Relaxed surfaces of InN (Pm-3n)

Miller indices refer to the conventional cell with roughly a = 6.1 Å. A slab's termination, or an adsorbate's site, needn't be the most stable one. Unless it was free, the lattice is the bulk crystal's, which may come from another functional.

A (110) slab (18 In and 18 N atoms), relaxed in r2SCAN+rVV10:
36
Lattice="6.106 0 0 0 8.6351 0 0 0 25.1339" pbc="T T F"
N 0 5.414 7.165
N 3.053 7.538 7.165
In 3.053 0.867 7.488
In 0 3.45 7.488
In 1.526 6.476 8.193
In 4.579 6.476 8.193
N 1.526 2.159 8.252
N 4.579 2.159 8.252
In 0 1.041 9.334
In 3.053 3.276 9.334
N 3.053 5.4 9.318
N 0 7.553 9.318
N 0 1.077 11.488
N 3.053 3.241 11.488
In 3.053 5.414 11.472
In 0 7.539 11.472
In 1.526 2.159 12.567
In 4.579 2.159 12.567
N 1.526 6.476 12.567
N 4.579 6.476 12.567
N 3.053 1.077 13.646
N 0 3.241 13.646
In 0 5.414 13.662
In 3.053 7.539 13.662
In 3.053 1.041 15.8
In 0 3.276 15.8
N 0 5.4 15.816
N 3.053 7.553 15.816
N 1.526 2.159 16.882
N 4.579 2.159 16.882
In 1.526 6.476 16.94
In 4.579 6.476 16.94
In 0 0.867 17.646
In 3.053 3.45 17.646
N 3.053 5.414 17.969
N 0 7.538 17.969

A (311) slab (36 In and 36 N atoms), relaxed in r2SCAN+rVV10:
72
Lattice="8.6351 0 0 4.3176 14.3197 0 0 0 24.4656" pbc="T T F"
In 10.763 7.662 7.013
In 3.677 4.503 7.235
N 5.276 11.388 7.239
In 11.801 11.536 7.505
N 5.803 7.167 7.899
N 3.107 9.442 8.008
N 10.674 13.119 8.044
N 5.079 6.261 8.066
In 5.241 9.502 8.189
In 6.227 12.88 8.224
N 7.593 2.419 8.275
In 0.983 2.47 8.522
In 7.44 0.415 8.913
In 6.39 3.976 8.939
N 1.067 0.372 8.982
N 2.333 3.978 8.971
N 9.706 7.48 9.011
In 7.618 7.493 9.359
In 9.773 5.536 9.922
N 6.45 9.145 9.923
In 10.76 9.106 9.899
N 7.51 12.7 9.92
In 9.686 12.721 9.884
N 7.618 5.478 10.01
In 2.159 0.035 10.843
N 6.446 0.01 10.834
N 9.69 10.751 10.81
In 3.289 3.591 10.902
N 5.409 3.583 10.874
In 7.555 10.77 10.875
N 3.24 1.633 11.792
In 5.419 1.632 11.797
In 6.504 5.148 11.817
N 2.18 5.207 11.784
N 3.212 8.793 11.763
In 5.367 8.795 11.804
In 10.766 10.473 12.648
In 3.269 6.827 12.662
N 5.423 6.829 12.702
N 6.455 10.414 12.682
N 5.395 13.988 12.674
In 11.851 13.99 12.669
In 2.158 1.266 13.622
N 6.506 1.292 13.632
In 9.715 4.852 13.591
In 5.346 12.03 13.564
N 11.861 12.039 13.591
N 7.58 4.871 13.656
N 1.125 2.921 14.546
N 2.185 6.476 14.543
In 7.497 10.086 14.543
N 9.652 10.143 14.456
In 7.584 2.9 14.581
In 6.51 6.516 14.566
In 9.653 8.128 15.106
N 3.25 0.93 15.484
N 7.564 8.142 15.455
N 6.302 11.644 15.494
In 10.88 11.646 15.527
In 5.513 0.886 15.553
In 7.652 13.151 15.943
In 2.408 2.742 16.241
N 9.677 13.203 16.191
In 3.394 6.12 16.277
N 6.596 2.503 16.422
N 3.556 9.36 16.399
N 5.528 6.18 16.458
N 2.832 8.455 16.567
In 5.469 4.085 16.961
N 3.359 4.233 17.227
In 4.959 11.119 17.231
In 6.507 7.959 17.453

A (211) slab (30 In and 30 N atoms), relaxed in r2SCAN+rVV10:
60
Lattice="8.6351 0 0 0 10.5758 0 0 0 25.5574" pbc="T T F"
N 7.627 2.65 7.178
N 1.008 7.938 7.178
In 1.058 2.815 7.528
In 7.577 8.103 7.528
N 2.263 4.412 7.774
N 6.372 9.699 7.774
In 6.683 4.238 7.985
In 1.952 9.525 7.985
In 7.486 0.854 8.305
In 1.149 6.141 8.305
N 1.08 0.855 8.4
N 7.555 6.143 8.4
In 3.248 4.405 9.654
N 5.413 4.397 9.68
N 3.222 9.685 9.68
In 5.387 9.693 9.654
In 2.169 0.887 10.294
N 6.467 0.891 10.26
N 2.168 6.179 10.26
In 6.466 6.175 10.294
N 3.238 2.646 10.921
In 5.388 2.624 10.932
In 3.247 7.911 10.932
N 5.397 7.934 10.921
In 7.558 0.872 12.123
In 1.077 6.16 12.123
N 1.08 0.874 12.155
N 7.555 6.162 12.155
In 2.143 2.644 12.779
N 6.498 2.644 12.779
N 2.137 7.932 12.779
In 6.492 7.932 12.779
N 1.08 4.414 13.402
In 7.558 4.416 13.435
In 1.077 9.704 13.435
N 7.555 9.702 13.402
N 3.238 2.642 14.636
In 5.388 2.664 14.626
N 5.397 7.93 14.636
In 3.247 7.952 14.626
In 2.169 4.401 15.263
N 6.467 4.397 15.298
N 2.168 9.685 15.298
In 6.466 9.689 15.263
In 3.248 0.883 15.904
N 5.413 0.891 15.877
N 3.222 6.179 15.877
In 5.387 6.171 15.904
N 1.08 4.433 17.158
N 7.555 9.721 17.158
In 7.486 4.434 17.253
In 1.149 9.722 17.253
In 6.683 1.05 17.572
In 1.952 6.338 17.572
N 2.263 0.876 17.783
N 6.372 6.164 17.783
In 1.058 2.473 18.03
In 7.577 7.761 18.03
N 7.627 2.638 18.379
N 1.008 7.926 18.379

A (221) slab (30 In and 30 N atoms), relaxed in r2SCAN+rVV10:
60
Lattice="8.6351 0 0 4.3176 12.9527 0 0 0 24.5166" pbc="T T F"
N 1.119 2.442 7.158
In 7.751 2.391 7.423
N 6.476 0.727 7.658
In 1.91 0.657 7.956
N 3.228 5.425 8.144
N 5.351 11.796 8.214
In 5.196 5.315 8.448
In 11.904 12.137 8.387
In 2.193 3.626 8.563
N 6.45 3.601 8.646
In 5.357 1.738 9.144
N 3.223 1.786 9.206
N 9.747 8.311 9.204
In 7.776 8.191 9.518
In 10.801 6.509 9.632
N 6.479 6.488 9.701
N 9.723 4.676 10.139
In 7.59 4.669 10.166
In 5.423 11.099 10.222
N 11.877 11.136 10.277
N 6.516 9.332 10.797
In 10.759 9.353 10.754
N 5.407 1.062 11.215
N 3.24 7.562 11.23
In 3.256 1.075 11.258
In 5.379 7.566 11.261
N 6.473 12.228 11.756
In 10.784 12.22 11.806
In 9.738 3.933 12.158
N 7.57 3.956 12.201
N 9.7 10.436 12.316
In 7.533 10.459 12.358
In 6.487 2.172 12.711
N 2.162 2.164 12.761
In 1.062 0.364 13.259
N 7.546 0.378 13.302
In 3.256 6.826 13.256
N 5.395 6.83 13.287
N 2.119 5.06 13.72
In 6.511 5.039 13.763
N 5.393 3.256 14.239
In 3.212 3.293 14.295
N 7.547 9.716 14.378
In 9.68 9.723 14.351
N 10.791 7.904 14.816
In 6.469 7.883 14.884
In 9.495 6.2 14.999
N 7.523 6.08 15.313
N 5.412 12.606 15.311
In 11.913 12.654 15.372
N 10.82 10.791 15.871
In 6.442 10.766 15.954
In 5.367 2.254 16.13
In 3.439 9.077 16.069
N 3.284 2.596 16.302
N 5.407 8.967 16.372
In 2.408 0.782 16.561
N 6.476 0.712 16.858
In 9.519 12.001 17.094
N 7.516 11.949 17.359

A (110) slab (30 In and 30 N atoms), relaxed in r2SCAN+rVV10 with the first 20 atoms held:
60
Lattice="6.106 0 0 0 8.6351 0 0 0 33.769" pbc="T T F"
N 3.053 1.079 13.646
N 0 3.238 13.646
In 0 5.397 13.646
In 3.053 7.556 13.646
In 3.053 1.079 15.805
In 0 3.238 15.805
N 0 5.397 15.805
N 3.053 7.556 15.805
N 1.526 2.159 16.885
N 4.579 2.159 16.885
In 1.526 6.476 16.885
In 4.579 6.476 16.885
In 0 1.079 17.964
In 3.053 3.238 17.964
N 3.053 5.397 17.964
N 0 7.556 17.964
N 0 1.079 20.123
N 3.053 3.238 20.123
In 3.053 5.397 20.123
In 0 7.556 20.123
N 0 5.414 7.165
N 3.053 7.538 7.165
In 3.053 0.867 7.488
In 0 3.45 7.488
In 1.526 6.476 8.193
In 4.579 6.476 8.193
N 1.526 2.159 8.252
N 4.579 2.159 8.252
In 0 1.041 9.334
In 3.053 3.276 9.334
N 3.053 5.4 9.318
N 0 7.553 9.318
N 0 1.077 11.488
N 3.053 3.241 11.488
In 3.053 5.414 11.472
In 0 7.539 11.472
In 1.526 2.159 12.567
In 4.579 2.159 12.567
N 1.526 6.476 12.567
N 4.579 6.476 12.567
In 1.526 2.159 21.202
In 4.579 2.159 21.202
N 1.526 6.476 21.202
N 4.579 6.476 21.202
N 3.053 1.077 22.281
N 0 3.241 22.281
In 0 5.414 22.297
In 3.053 7.539 22.297
In 3.053 1.041 24.435
In 0 3.276 24.435
N 0 5.4 24.451
N 3.053 7.553 24.451
N 1.526 2.159 25.517
N 4.579 2.159 25.517
In 1.526 6.476 25.576
In 4.579 6.476 25.576
In 0 0.867 26.281
In 3.053 3.45 26.281
N 3.053 5.414 26.604
N 0 7.538 26.604
